Relaxed structures: In0.6875Al0.3125P/In0.4375Al0.5625As on In0.4375Al0.5625As(001)

Each layer is strained to the substrate's lattice, and an alloy is one quasirandom cell.

Bulk In0.6875Al0.3125P, strained in its (001) plane (5 Al, 11 In and 16 P atoms), relaxed in r2SCAN+rVV10:
32
Lattice="8.2731 0 0 0 8.2731 0 0 0 11.268" pbc="T T T"
In 4.154 4.155 0.613
In 8.257 4.156 0.613
Al 4.154 8.257 0.628
In 8.257 8.252 0.621
P 2.18 0.001 1.993
P 6.092 8.262 2.023
P 2.069 4.134 2.053
P 6.205 4.142 2.084
In 2.106 2.064 3.522
In 6.167 2.063 3.53
In 2.109 6.207 3.513
In 6.169 6.208 3.522
P 8.268 6.214 4.93
P 0.002 2.06 4.961
P 4.148 6.101 5.049
P 4.135 2.171 5.078
Al 4.151 4.154 6.431
In 8.253 4.154 6.426
In 4.156 8.257 6.419
In 8.251 8.257 6.417
P 2.177 4.24 7.783
P 2.067 8.171 7.84
P 6.203 0 7.927
P 6.09 4.138 7.868
In 2.104 2.072 9.155
Al 6.17 2.066 9.159
Al 2.102 6.206 9.153
Al 6.172 6.208 9.156
P 8.171 2.077 10.44
P 0 6.194 10.355
P 4.138 6.308 10.471
P 4.24 1.966 10.557

A superlattice of the two layers (20 Al, 24 As, 28 In and 24 P atoms), relaxed in r2SCAN:
96
Lattice="8.2731 0 0 0 8.2731 0 0 0 34.4209" pbc="T T T"
In 4.144 4.153 0.637
In 8.265 4.154 0.6
Al 4.146 8.261 0.692
In 8.264 8.259 0.662
P 2.176 0.002 2.044
P 2.059 4.134 2.073
P 6.214 4.14 2.085
P 6.097 8.268 2.058
In 2.106 6.2 3.547
In 6.173 6.199 3.54
In 2.103 2.073 3.557
In 6.171 2.074 3.556
P 0 2.061 4.989
P 8.264 6.213 4.955
P 4.138 2.174 5.103
P 4.152 6.098 5.07
In 8.251 4.155 6.448
In 4.157 8.256 6.442
In 8.25 8.256 6.441
Al 4.153 4.155 6.453
P 2.177 4.241 7.796
P 6.091 4.138 7.884
P 2.065 8.171 7.862
P 6.206 0.001 7.952
In 2.101 2.078 9.171
Al 6.174 2.072 9.176
Al 2.098 6.2 9.167
Al 6.176 6.202 9.171
P 0 6.178 10.375
P 8.171 2.093 10.463
P 4.138 6.3 10.472
P 4.241 1.973 10.56
In 4.154 4.157 11.891
In 8.255 4.158 11.936
Al 4.154 8.255 11.877
In 8.257 8.252 11.879
P 2.185 8.272 13.23
P 6.088 8.258 13.262
P 2.091 4.136 13.359
P 6.181 4.145 13.394
In 2.129 2.032 14.785
In 6.145 2.029 14.795
In 2.132 6.239 14.785
In 6.147 6.239 14.8
P 0.002 2.039 16.177
P -0.001 6.233 16.163
P 4.133 2.047 16.391
P 4.146 6.222 16.377
Al 4.146 4.144 17.61
In 8.255 4.144 17.604
Al 4.147 8.261 17.669
In 8.257 8.264 17.666
As 2.171 4.222 19.039
As 6.092 4.131 19.106
As 2.164 8.188 19.103
As 6.104 0.004 19.168
Al 6.157 2.089 20.506
Al 2.114 6.182 20.499
Al 6.16 6.182 20.49
In 2.118 2.092 20.553
As 8.269 6.102 21.793
As 8.154 2.166 21.922
As 4.142 6.199 21.926
As 4.264 2.068 22.058
Al 4.167 4.17 23.341
Al 8.234 4.173 23.327
Al 4.171 8.235 23.344
In 8.231 8.233 23.339
As 2.073 4.139 24.628
As 2.174 0 24.732
As 6.191 4.252 24.747
As 6.088 8.165 24.853
In 2.132 2.102 26.272
In 6.152 2.101 26.269
In 2.13 6.174 26.273
Al 6.159 6.178 26.271
As 8.171 6.183 27.635
As 0.004 2.088 27.756
As 4.258 6.175 27.836
As 4.144 2.09 27.956
Al 4.174 8.235 29.228
In 8.231 8.233 29.231
Al 4.172 4.169 29.287
In 8.23 4.177 29.3
As 2.168 8.147 30.623
As 2.177 4.257 30.701
As 6.084 4.141 30.834
As 6.099 8.268 30.758
In 2.126 2.037 32.097
Al 2.123 6.235 32.143
Al 6.15 2.039 32.152
Al 6.153 6.234 32.161
As 0.007 6.227 33.424
As 8.189 2.051 33.49
As 4.132 6.322 33.586
As 4.225 1.955 33.654
